Hexagonal V3HgN2 from first principles

This crystal was derived from Ti3ZnN2 (P63/mmc; itself a constructed crystal) by replacing Ti by V, then replacing Zn by Hg.

Structure relaxed by r2SCAN in the program VASP. Also run on that structure: the hybrid HSE06 (VASP). Relaxed separately: PBEsol (Quantum ESPRESSO) and the machine-learned potential SevenNet-0.

Computing times, on virtual CPUs of a shared Intel Xeon server
Method | k-points | One run
r2SCAN (VASP) | 12×12×2 | not given
r2SCAN (GPAW) | 12×12×2 | 5.9 min on 8 CPUs
PBEsol (Quantum ESPRESSO) | 12×12×2 | not given
TASK (VASP) | 12×12×2 | not given
HSE06 (VASP) | 12×12×2 | not given
SevenNet-0 | n/a | under 1 s on 1 CPU
PBEsol+DMFT (w2dynamics) | 16×16×2 | not given
One run is the wall time to compute the 12-atom cell from scratch, at fixed geometry with those k-points, plus any analysis of its bands, orbitals and charges, which differs between methods. HSE06 (VASP) takes its exact exchange from every second k-point along each axis. DMFT's k-points and times are for primitive cells, which can have fewer atoms, and one run covers its bands and all the iterations of its loop.

HSE06 tends to make a metal's bands too wide and its moments too large, so a GGA is often nearer to measurement. The density of states is a broadened average over interpolated bands, and can be 20% or more from the value at the Fermi level itself.

The crystal is hexagonal (P63/mmc). Its primitive cell in POSCAR format:
V3HgN2
1.0
2.9236 0 0
-1.4618 2.5319 0
0 0 18.5656
N V Hg
4 6 2
Direct
0.3333 0.6667 0.5654
0.6667 0.3333 0.4346
0.6667 0.3333 0.0654
0.3333 0.6667 0.9346
0 0 0
0 0 0.5
0.3333 0.6667 0.1215
0.6667 0.3333 0.8785
0.6667 0.3333 0.6215
0.3333 0.6667 0.3785
0 0 0.25
0 0 0.75

At 0 K, SevenNet-0 finds it unstable, with imaginary vibration in a supercell of 48 atoms (down to 151i cm⁻¹).

Formation energy (eV/atom): r2SCAN gives −0.807, PBEsol gives −0.877, SevenNet-0 gives −0.671
Volume per atom (Å³): r2SCAN gives 11.45, PBEsol gives 11.17, SevenNet-0 gives 11.68
Bulk modulus (GPa): SevenNet-0 gives 175
Density of states within 0.4 eV of E_F (states/eV per atom): r2SCAN gives 0.71, HSE06 gives 0.45, PBEsol gives 0.71

It has no band gap in r2SCAN, and the states at the Fermi level are mainly V d. It has none in HSE06 either. Dynamical mean-field theory (PBEsol+DMFT in w2dynamics; U = 5.8 eV and J = 0.64 eV on V d; a static U of 6 eV on N p) describes the paramagnet at 600 K. Such results depend on U and J, and some true Mott insulators stay metals. The paramagnet is a Fermi liquid. It has a mass enhancement of 1.5 and no large unscreened d moment.